Relaxed surfaces of KBa6Ag3Te14 (P63/mcm)

Miller indices refer to the conventional cell with roughly a = 14.5 Å, c = 9.3 Å. A slab's termination, or an adsorbate's site, needn't be the most stable one. Unless it was free, the lattice is the bulk crystal's, which may come from another functional.

A (10-12) slab (18 Ag, 36 Ba, 6 K and 84 Te atoms), relaxed in r2SCAN+rVV10 with the first 82 atoms held:
144
Lattice="14.3936 0 0 0 26.5907 0 0 0 31.3025" pbc="T T F"
Te 5.848 10.301 12.128
Te 1.349 23.597 12.128
Te 2.391 3.954 12.236
Ba 12.214 10.019 12.233
Ag 8.607 10.202 12.165
Te 4.806 17.25 12.236
Ba 9.376 23.314 12.233
Ag 12.984 23.497 12.165
Ba 2.404 9.654 12.368
Ba 4.792 22.949 12.368
Ba 6.972 7.181 13.286
Te 2.415 13.224 13.291
Ba 0.225 20.477 13.286
Te 4.782 26.519 13.291
Te 10.595 6.973 13.363
Te 10.995 20.268 13.363
K 0 0 13.483
K 7.197 13.295 13.483
Te 3.398 6.323 13.604
Te 3.799 19.618 13.604
Te 9.612 0.071 13.676
Ba 14.169 6.114 13.681
Te 11.979 13.367 13.676
Ba 7.422 19.41 13.681
Ba 9.601 3.642 14.599
Ba 11.989 16.937 14.599
Ba 5.017 3.277 14.734
Te 9.588 9.341 14.731
Ba 2.18 16.572 14.734
Te 12.003 22.637 14.731
Te 13.045 2.994 14.839
Ag 1.41 3.094 14.802
Te 8.545 16.29 14.839
Ag 5.787 16.389 14.802
Te 0 9.4 14.929
Te 7.197 22.695 14.929
Te 4.806 9.484 15.116
Te 2.391 22.779 15.116
Te 2.697 0.804 15.651
Te 7.597 0.804 15.651
Ag 11.574 0.804 15.651
Te 4.5 14.1 15.651
Ag 10.017 14.1 15.651
Te 13.993 14.1 15.651
Te 2.391 5.42 16.186
Te 4.806 18.715 16.186
Te 7.197 5.504 16.374
Te 0 18.799 16.374
Ag 5.787 11.81 16.501
Te 8.545 11.91 16.464
Ag 1.41 25.105 16.501
Te 13.045 25.205 16.464
Te 12.003 5.563 16.571
Ba 2.18 11.627 16.568
Te 9.588 18.858 16.571
Ba 5.017 24.922 16.568
Ba 11.989 11.262 16.704
Ba 9.601 24.557 16.704
Te 9.612 1.537 17.626
Ba 7.422 8.79 17.621
Te 11.979 14.832 17.626
Ba 14.169 22.085 17.621
Te 3.799 8.581 17.699
Te 3.398 21.876 17.699
K 0 1.608 17.819
K 7.197 14.904 17.819
Te 10.995 7.931 17.94
Te 10.595 21.227 17.94
Te 4.782 1.68 18.012
Ba 0.225 7.723 18.017
Te 2.415 14.975 18.012
Ba 6.972 21.018 18.017
Ba 4.792 5.25 18.934
Ba 2.404 18.545 18.934
Ag 12.984 4.702 19.137
Ba 9.376 4.885 19.07
Te 4.806 10.95 19.067
Ag 8.607 17.998 19.137
Ba 12.214 18.18 19.07
Te 2.391 24.245 19.067
Te 1.349 4.603 19.174
Te 5.848 17.898 19.174
Te 11.931 2.546 8.051
Te 9.66 15.841 8.051
K 7.21 11.723 9.239
K 14.381 25.018 9.239
Te 10.905 4.808 9.361
Te 2.301 11.946 9.391
Te 10.685 18.103 9.361
Te 4.896 25.242 9.391
Ba 14.38 4.634 9.592
Ba 7.21 17.93 9.592
Te 1.372 1.446 10.313
Te 5.825 14.742 10.313
Ag 13.002 1.482 10.522
Ba 9.511 1.795 10.538
Ba 4.732 1.996 10.519
Ag 8.589 14.777 10.522
Ba 12.08 15.09 10.538
Ba 2.464 15.291 10.519
Te 0.041 7.789 10.732
Te 7.156 21.084 10.732
Te 9.632 7.804 10.899
Te 11.959 21.099 10.899
Te 9.955 12.455 11.202
Te 11.635 25.75 11.202
Te 0.333 12.545 11.266
Ag 4.418 12.528 11.319
Ag 2.778 25.823 11.319
Te 6.864 25.84 11.266
Te 7.166 3.849 12.035
Te 11.978 3.84 11.974
Te 0.031 17.144 12.035
Te 9.613 17.135 11.974
Te 0.035 11.067 19.248
Te 7.162 24.363 19.248
Te 9.648 11.021 19.365
Te 11.942 24.316 19.365
Te 11.617 2.392 19.924
Te 9.973 15.688 19.924
Ag 2.731 2.395 20.045
Te 6.846 2.357 20.016
Te 0.351 15.653 20.016
Ag 4.466 15.69 20.045
Te 11.961 7.084 20.382
Te 9.629 20.379 20.382
Te 7.16 7.123 20.552
Te 0.036 20.419 20.552
Te 1.367 0.096 20.841
Ag 13.003 0.173 20.819
Ba 2.479 12.912 20.804
Ba 12.083 13.12 20.775
Te 5.829 13.391 20.841
Ag 8.587 13.468 20.819
Ba 4.718 26.207 20.804
Ba 9.508 26.415 20.775
Ba 7.205 10.278 21.727
Ba 14.385 23.574 21.727
Te 4.884 2.969 21.885
Te 10.692 10.093 21.943
Te 2.312 16.264 21.885
Te 10.899 23.389 21.943
Te 9.665 12.358 23.233
Te 11.926 25.653 23.233

A (11-22) slab (18 Ag, 36 Ba, 6 K and 84 Te atoms), relaxed in r2SCAN+rVV10 with the first 78 atoms held:
144
Lattice="17.1089 0 0 0 24.9305 0 0 0 30.52" pbc="T T F"
Ba 9.138 2.637 12.137
Ba 9.138 22.293 12.137
Te 12.487 4.141 12.489
Te 12.467 12.465 12.502
Te 12.487 20.789 12.489
Ag 17.045 2.442 12.553
Te 8.439 10.129 12.586
Te 8.439 14.801 12.586
Ag 17.045 22.488 12.553
Te 4.134 0 12.848
Te 4.154 8.324 12.835
Te 4.154 16.607 12.835
Te 16.196 12.465 13.098
Ba 7.494 6.802 13.193
Ba 7.494 18.129 13.193
Ba 15.67 5.664 13.436
Ba 15.67 19.267 13.436
Te 6.968 0 13.531
Te 1.901 4.141 13.795
Te 1.921 12.465 13.782
Te 1.901 20.789 13.795
Te 14.724 2.336 14.044
Te 14.724 22.595 14.044
Te 10.697 0 14.127
Te 10.677 8.324 14.14
Ag 6.118 10.023 14.077
Ag 6.118 14.907 14.077
Te 10.677 16.607 14.14
Ba 14.025 9.828 14.493
Ba 14.025 15.102 14.493
Ba 5.282 3.026 14.615
Ba 5.282 21.904 14.615
Ag 13.487 0 14.839
Te 5.035 12.465 14.773
Te 4.446 6.579 15.152
Te 4.446 18.351 15.152
K 0 0 15.26
Te 8.554 4.155 15.26
Te 0 8.31 15.26
K 8.554 12.465 15.26
Te 0 16.62 15.26
Te 8.554 20.775 15.26
Te 12.663 6.579 15.368
Te 12.663 18.351 15.368
Ag 3.622 0 15.681
Te 12.073 12.465 15.747
Ba 11.827 3.026 15.905
Ba 11.827 21.904 15.905
Ba 3.084 9.828 16.027
Ba 3.084 15.102 16.027
Te 6.412 0 16.393
Te 6.432 8.324 16.38
Ag 10.991 10.023 16.443
Ag 10.991 14.907 16.443
Te 6.432 16.607 16.38
Te 2.384 2.336 16.476
Te 2.384 22.595 16.476
Te 15.208 4.141 16.725
Te 15.188 12.465 16.738
Te 15.208 20.789 16.725
Te 10.141 0 16.989
Ba 1.439 5.664 17.084
Ba 1.439 19.267 17.084
Ba 9.615 6.802 17.327
Ba 9.615 18.129 17.327
Te 0.913 12.465 17.422
Te 12.975 0 17.672
Te 12.955 8.324 17.685
Te 12.955 16.607 17.685
Te 8.67 10.129 17.934
Te 8.67 14.801 17.934
Ag 0.064 2.442 17.967
Te 4.622 4.141 18.031
Te 4.642 12.465 18.018
Te 4.622 20.789 18.031
Ag 0.064 22.488 17.967
Ba 7.971 2.637 18.383
Ba 7.971 22.293 18.383
Ag 16.086 0 8.6
Te 14.637 2.322 8.705
Te 14.637 22.609 8.705
Te 10.367 4.241 9.024
Te 10.349 12.465 8.979
Te 10.367 20.69 9.024
Te 1.684 0 9.13
Ba 13.648 5.467 9.478
Ba 13.648 19.464 9.478
Te 13.035 12.465 9.621
Ag 12.247 2.315 10.09
Ag 12.247 22.615 10.09
Te 16.643 4.018 10.214
Te 16.643 20.913 10.214
Ba 3.063 2.895 10.738
Ba 3.063 22.036 10.738
Ba 11.414 9.569 10.862
Ba 11.414 15.362 10.862
Te 11.026 0 10.996
Te 10.515 5.957 11.201
Te 10.515 18.974 11.201
K 14.47 0 11.424
Te 14.587 8.267 11.354
Te 14.587 16.664 11.354
Te 6.102 4.129 11.503
K 6.042 12.465 11.494
Te 6.102 20.801 11.503
Te 1.532 5.937 11.556
Te 1.532 18.993 11.556
Te 1.023 0 11.826
Ag 9.671 12.465 11.834
Ba 0.692 9.492 12.188
Ba 0.692 15.438 12.188
Ba 16.417 9.492 18.332
Ba 16.417 15.438 18.332
Te 16.086 0 18.694
Ag 7.438 12.465 18.686
Te 11.007 4.129 19.017
Te 15.577 5.937 18.964
K 11.067 12.465 19.026
Te 15.577 18.993 18.964
Te 11.007 20.801 19.017
K 2.639 0 19.096
Te 2.522 8.267 19.166
Te 2.522 16.664 19.166
Te 6.593 5.957 19.319
Te 6.593 18.974 19.319
Te 6.083 0 19.524
Ba 5.694 9.569 19.658
Ba 5.694 15.362 19.658
Ba 14.046 2.895 19.782
Ba 14.046 22.036 19.782
Te 0.466 4.018 20.306
Te 0.466 20.913 20.306
Ag 4.862 2.315 20.43
Ag 4.862 22.615 20.43
Te 4.074 12.465 20.899
Ba 3.461 5.467 21.042
Ba 3.461 19.464 21.042
Te 15.425 0 21.39
Te 6.741 4.241 21.496
Te 6.76 12.465 21.541
Te 6.741 20.69 21.496
Te 2.472 2.322 21.815
Te 2.472 22.609 21.815
Ag 1.022 0 21.92

A (10-12) slab (18 Ag, 36 Ba, 6 K and 84 Te atoms), relaxed in r2SCAN+rVV10 with the first 58 atoms held:
144
Lattice="14.3936 0 0 0 26.5907 0 0 0 28.6862" pbc="T T F"
Te 9.612 1.537 12.043
Ba 7.422 8.79 12.038
Te 11.979 14.832 12.043
Ba 14.169 22.085 12.038
Te 3.799 8.581 12.115
Te 3.398 21.876 12.115
K 0 1.608 12.236
K 7.197 14.904 12.236
Te 4.782 1.68 12.428
Ba 0.225 7.723 12.434
Te 10.995 7.931 12.356
Te 2.415 14.975 12.428
Ba 6.972 21.018 12.434
Te 10.595 21.227 12.356
Ba 4.792 5.25 13.351
Ba 2.404 18.545 13.351
Ba 9.376 4.885 13.486
Te 4.806 10.95 13.483
Ba 12.214 18.18 13.486
Te 2.391 24.245 13.483
Te 1.349 4.603 13.591
Ag 12.984 4.702 13.554
Te 5.848 17.898 13.591
Ag 8.607 17.998 13.554
Te 0 11.008 13.681
Te 7.197 24.303 13.681
Te 9.588 11.092 13.869
Te 12.003 24.388 13.869
Ag 2.82 2.413 14.403
Te 6.797 2.413 14.403
Te 11.696 2.413 14.403
Te 0.4 15.708 14.403
Ag 4.377 15.708 14.403
Te 9.894 15.708 14.403
Te 12.003 7.028 14.938
Te 9.588 20.324 14.938
Te 7.197 7.112 15.126
Te 0 20.408 15.126
Te 1.349 0.223 15.216
Te 5.848 13.518 15.216
Ag 12.984 0.123 15.253
Te 2.391 7.171 15.323
Ba 12.214 13.235 15.321
Ag 8.607 13.418 15.253
Te 4.806 20.466 15.323
Ba 9.376 26.531 15.321
Ba 2.404 12.87 15.456
Ba 4.792 26.166 15.456
Te 4.782 3.145 16.379
Ba 6.972 10.398 16.373
Te 2.415 16.441 16.379
Ba 0.225 23.693 16.373
Te 10.595 10.189 16.451
Te 10.995 23.485 16.451
K 0 3.217 16.571
K 7.197 16.512 16.571
Te 3.398 9.54 16.692
Te 3.799 22.835 16.692
Te 2.815 5.167 7.64
Te 4.382 18.462 7.64
K 7.245 13.071 7.862
K 14.345 26.366 7.862
Te 9.481 0.26 8.127
Te 12.109 13.556 8.127
Ba 14.164 6.283 8.351
Ba 7.426 19.579 8.351
Te 13.005 3.011 8.848
Te 8.585 16.306 8.848
Ag 1.36 2.997 9.057
Te 9.183 10.058 9.11
Ag 5.837 16.292 9.057
Te 12.408 23.353 9.11
Ba 9.652 3.614 9.248
Ba 11.939 16.91 9.248
Ba 4.967 3.328 9.397
Ba 2.23 16.623 9.397
Te 14.379 9.38 9.456
Te 7.211 22.675 9.456
Te 4.822 9.392 9.667
Te 2.374 22.687 9.667
Te 2.781 0.746 9.798
Te 4.416 14.041 9.798
Te 7.546 0.83 10.046
Ag 11.591 0.891 9.992
Te 14.044 14.125 10.046
Ag 9.999 14.187 9.992
Te 2.287 5.253 10.572
Te 4.91 18.548 10.572
Te 7.241 5.437 10.812
Te 14.349 18.733 10.812
Ba 2.188 11.524 10.938
Ag 5.691 11.816 10.85
Te 8.487 12.034 10.898
Ba 5.009 24.82 10.938
Ag 1.506 25.111 10.85
Te 13.103 25.329 10.898
Te 11.964 5.591 10.975
Ba 11.994 11.227 10.977
Te 9.627 18.887 10.975
Ba 9.596 24.523 10.977
Te 9.647 3.262 16.632
Te 11.943 16.558 16.632
Ba 14.203 9.409 16.842
Ba 7.388 22.705 16.842
Ba 9.545 6.882 17.767
Ba 12.045 20.177 17.767
Te 13.079 6.17 17.902
Ba 5.001 6.59 17.878
Te 9.57 12.616 17.855
Te 8.511 19.465 17.902
Ba 2.196 19.885 17.878
Te 12.021 25.912 17.855
Ag 1.467 6.331 18.028
Te 14.356 12.733 17.982
Ag 5.73 19.626 18.028
Te 7.234 26.028 17.982
Te 4.832 12.775 18.279
Te 2.364 26.07 18.279
Te 7.555 3.99 18.688
Te 14.036 17.286 18.688
Te 2.778 4.01 18.753
Ag 11.623 4.004 18.824
Te 4.418 17.305 18.753
Ag 9.967 17.299 18.824
Te 2.42 8.732 19.154
Te 4.777 22.028 19.154
Te 7.198 8.745 19.335
Te -0.001 22.041 19.335
Ba 4.983 1.533 19.434
Te 12.211 8.286 19.45
Ba 2.214 14.828 19.434
Te 9.379 21.581 19.45
Ba 9.654 1.256 19.525
Ba 11.936 14.551 19.525
Ag 1.379 1.795 19.62
Ag 5.818 15.091 19.62
Te 13.022 1.749 19.679
Te 8.568 15.044 19.679
Ba 7.412 11.821 20.476
Ba 14.179 25.116 20.476
Te 9.49 4.586 20.601
Te 12.101 17.881 20.601
Te 4.355 12.936 21.158
Te 2.842 26.231 21.158

A (0001) slab (12 Ag, 24 Ba, 4 K and 56 Te atoms), relaxed in r2SCAN+rVV10 with the first 57 atoms held:
96
Lattice="14.3936 0 0 -7.1968 12.4652 0 0 0 34.2973" pbc="T T F"
Te 9.612 0 12.319
Te 2.391 4.141 12.319
Te -4.806 8.324 12.319
K 0 0 12.524
Te 7.197 4.155 12.524
Te 0 8.31 12.524
Te 4.782 0 12.73
Te -2.391 4.141 12.73
Te 4.806 8.324 12.73
Ag 2.82 0 14.836
Te 6.797 0 14.836
Te 11.696 0 14.836
Te 1.349 2.336 14.836
Ag -1.41 2.442 14.836
Ba 9.376 2.637 14.836
Ba 4.792 3.026 14.836
Ba 0.225 5.664 14.836
Te -3.398 5.886 14.836
Te 3.799 6.579 14.836
Ba 7.422 6.802 14.836
Ba -2.404 9.439 14.836
Ba 2.18 9.828 14.836
Ag 5.787 10.023 14.836
Te -5.848 10.129 14.836
Te 4.782 0 16.943
Te -2.391 4.141 16.943
Te 4.806 8.324 16.943
K 0 0 17.149
Te 7.197 4.155 17.149
Te 0 8.31 17.149
Te 9.612 0 17.354
Te 2.391 4.141 17.354
Te -4.806 8.324 17.354
Te 2.697 0 19.461
Te 7.597 0 19.461
Ag 11.574 0 19.461
Te -1.349 2.336 19.461
Ag 1.41 2.442 19.461
Ba 5.017 2.637 19.461
Ba 9.601 3.026 19.461
Ba -0.225 5.664 19.461
Te 3.398 5.886 19.461
Te -3.799 6.579 19.461
Ba 6.972 6.802 19.461
Ba 2.404 9.439 19.461
Ba -2.18 9.828 19.461
Ag -5.787 10.023 19.461
Te 5.848 10.129 19.461
Te 9.612 0 21.568
Te 2.391 4.141 21.568
Te -4.806 8.324 21.568
K 0 0 21.773
Te 7.197 4.155 21.773
Te 0 8.31 21.773
Te 4.782 0 21.978
Te -2.391 4.141 21.978
Te 4.806 8.324 21.978
K 0 0 7.953
Te 7.197 4.155 8.076
Te 2.287 4.364 8.203
Te -4.561 8.302 8.203
Te 2.274 12.264 8.203
Te 2.752 0.023 10.131
Te 12.998 2.372 10.131
Ba 5.012 2.747 10.097
Ba 9.508 2.967 10.097
Ba 7.07 6.751 10.097
Te 5.84 10.07 10.131
Ag 1.396 2.429 10.185
Te 3.377 5.993 10.178
Te -3.695 6.544 10.178
Ag -5.791 10.042 10.185
Te 0.318 12.393 10.178
Ag 4.395 12.46 10.185
Ba -0.193 5.52 10.373
Ba 2.513 9.538 10.373
Ba -2.32 9.873 10.373
Ba 9.519 2.58 23.944
Ba 4.672 2.931 23.944
Ba 7.399 6.954 23.944
Te 1.363 2.409 24.006
Te -5.792 10.08 24.006
Te 4.429 12.441 24.006
Te 6.846 0.07 24.103
Te 10.91 5.894 24.103
Te 3.834 6.502 24.103
Ag 2.758 0.01 24.156
Ag 13.006 2.384 24.156
Ba 0.134 5.704 24.217
Ba -2.324 9.497 24.217
Ba 2.19 9.729 24.217
Ag 5.826 10.071 24.156
Te 4.896 0.184 26.077
Te 11.786 4.148 26.077
Te 4.908 8.133 26.077
Te 0 8.31 26.212

A (10-11) slab (12 Ag, 24 Ba, 4 K and 56 Te atoms), relaxed in r2SCAN+rVV10 with the first 37 atoms held:
96
Lattice="14.3936 0 0 7.1968 15.5216 0 0 0 30.6015" pbc="T T F"
Te 16.785 5.959 12.695
Te 7.197 6.092 12.852
Te 12.003 6.204 13.025
Ba 7.422 9.595 13.132
Te 18.192 9.417 13.264
Te 2.697 1.378 13.471
Te 7.597 1.378 13.471
Ag 11.574 1.378 13.471
Te 10.995 8.86 13.677
Ba 14.618 8.682 13.81
Te 19.199 12.073 13.916
Te 14.394 12.185 14.09
Te 9.588 12.318 14.246
Ag 8.607 14.938 14.926
Te 20.242 15.023 14.862
Ba 12.214 14.781 15.042
Te 9.612 2.633 15.163
K 14.394 2.755 15.328
Ba 16.798 14.469 15.274
Ba 4.792 6.564 15.381
Te 4.782 2.878 15.492
Ba 9.376 6.251 15.613
Ag 12.984 6.094 15.729
Te 15.742 6.009 15.793
Te 12.003 8.714 16.409
Te 7.197 8.848 16.565
Te 16.785 8.959 16.739
Ba 6.972 12.351 16.845
Te 10.595 12.172 16.978
Ag 2.82 4.133 17.184
Te 6.797 4.133 17.184
Te 11.696 4.133 17.184
Te 17.792 11.616 17.391
Ba 14.169 11.437 17.523
Te 9.588 14.829 17.63
Te 14.394 14.94 17.803
Te 19.199 15.074 17.96
K 7.313 12.884 8.079
Te 12.006 13.157 8.145
Ba 4.601 1.121 8.29
Te 1.255 0.589 8.354
Ba 9.423 1.014 8.448
Te 11.712 3.435 8.704
Ag 12.978 1.038 8.83
Te 7.07 3.348 9.149
Te 2.306 3.484 9.281
Te 10.474 6.615 9.462
Ba 6.978 6.803 9.592
Te 18.813 14.171 9.579
Te 14.024 14.227 9.743
Ag 9.92 14.279 9.864
Ba 14.031 5.97 10.023
Te 3.364 6.136 9.977
Te 9.543 9.139 10.168
Te 14.427 9.364 10.507
Te 4.832 9.63 10.656
Ag 5.748 12.319 11.184
Ba 16.511 11.934 11.271
Te 8.515 12.368 11.29
Ba 11.979 11.569 11.392
K 14.338 0.051 11.636
Ba 9.639 3.848 11.625
Te 11.891 15.516 11.619
Te 9.593 0.091 11.778
Ba 4.97 3.575 11.909
Ag 15.79 3.332 11.952
Te 13.068 3.358 12.278
Te 1.336 2.381 18.745
Ba 9.404 1.948 18.762
Ag 12.95 2.194 18.766
Ba 4.839 1.623 18.937
Te 4.744 5.453 18.864
Te 9.697 5.525 19.042
K 14.323 5.653 18.995
Ba 5.037 9.093 19.342
Ba 9.59 9.455 19.27
Te 13.006 8.778 19.423
Ag 15.755 8.791 19.506
Te 16.754 11.408 19.986
Te 7.129 11.609 20.15
Te 12.014 11.915 20.47
Ba 7.43 14.893 20.578
Te 18.185 14.905 20.673
Te 7.53 6.819 20.871
Ag 11.647 6.862 20.878
Te 17.171 6.926 20.987
Ba 14.582 14.198 21.094
Te 11.119 14.454 21.22
Te 12.083 2.128 21.418
Te 2.324 2.28 21.384
Te 7.219 2.193 21.517
Ag 15.692 4.791 21.813
Ba 4.959 4.624 22.113
Te 13.048 4.929 22.291
Ba 9.723 4.427 22.375
Te 9.495 7.893 22.521

A (20-21) slab (12 Ag, 24 Ba, 4 K and 56 Te atoms), relaxed in r2SCAN+rVV10 with the first 27 atoms held:
96
Lattice="14.3936 0 0 7.1968 22.3054 0 0 0 26.1371" pbc="T T F"
Te 9.612 3.665 11.662
K 14.394 3.835 11.776
Te 4.782 4.005 11.891
Te 13.045 0.612 12.421
Ag 1.41 0.553 12.509
Te 19.199 19.821 12.512
Ba 7.422 17.223 12.597
Te 14.394 19.983 12.638
Ba 5.017 0.444 12.671
Te 9.588 20.161 12.741
Te 18.192 17.099 12.781
Ba 9.601 0.226 12.994
Ag 2.82 5.752 13.069
Te 6.797 5.752 13.069
Te 11.696 5.752 13.069
Ba 9.601 11.278 13.143
Te 16.785 13.649 13.396
Te 10.995 16.711 13.356
Ba 5.017 11.061 13.466
Te 7.197 13.827 13.499
Ba 14.618 16.587 13.54
Ag 15.804 10.952 13.628
Te 12.003 13.989 13.625
Te 13.045 10.892 13.716
Te 4.782 7.499 14.246
K 14.394 7.67 14.361
Te 9.612 7.84 14.475
Te 2.93 6.286 7.606
Te 13.965 20.162 7.891
Te 11.217 9.214 8.126
Ba 9.706 3.735 8.196
Ba 4.865 3.624 8.333
Te 12.015 6.4 8.423
Ba 14.797 8.467 8.424
Te 13.073 3.37 8.488
Te 7.258 5.931 8.463
Ag 15.426 4.712 8.614
Te 12.397 22.133 8.942
K 14.088 0.107 9.022
Te 9.597 0.305 9.364
Te 8.616 19.332 9.58
Te 19.227 16.438 10.112
Ba 16.486 18.833 10.123
Te 10.618 13.145 10.197
Ba 7.029 13.381 10.159
Te 14.427 16.187 10.169
Ag 20.419 18.953 10.164
Ag 9.912 21.644 10.165
Te 9.754 15.77 10.265
Ba 12.028 18.562 10.326
Te 7.525 1.891 10.427
Te 2.591 2.112 10.417
Ba 4.82 7.483 10.427
Ag 11.667 2.061 10.513
Te 17.851 12.859 10.54
Ba 9.349 7.396 10.738
Te 12.155 9.867 10.768
Ag 12.938 7.073 11.04
Te 7.164 10.034 10.974
Te 16.82 10.219 10.956
Ba 14.248 12.925 10.964
Te 15.678 7.092 11.281
Te 15.715 4.335 14.848
Te 7.151 1.461 15.148
Ag 12.966 4.389 15.072
Te 2.378 1.273 15.169
Ba 6.893 20.854 15.194
Ba 9.365 4.129 15.42
Te 10.576 20.834 15.417
Te 12.132 1.673 15.457
Te 7.557 9.501 15.625
Ba 19.137 15.168 15.65
Ba 4.839 4.034 15.72
Ag 11.658 9.557 15.66
Te 17.016 9.726 15.819
Te 16.987 18.019 15.81
Te 12.095 17.349 15.921
Ba 9.452 14.973 16.009
Te 7.171 17.53 15.985
Ba 14.279 20.394 15.962
Te 17.752 20.697 16.029
Te 15.797 14.446 16.083
Ag 13.039 14.589 16.206
Te 9.876 11.44 16.86
Te 4.513 11.412 16.956
K 14.387 11.472 17.306
Te 13.12 8.213 17.596
Ba 14.78 3.07 17.746
Te 12.054 5.2 17.717
Te 7.304 5.572 17.701
Ag 15.354 6.74 17.653
Ba 4.944 7.908 17.722
Ba 9.718 7.873 17.932
Te 11.211 2.396 18.058
Te 11.591 13.305 18.182
Te 2.953 5.242 18.521
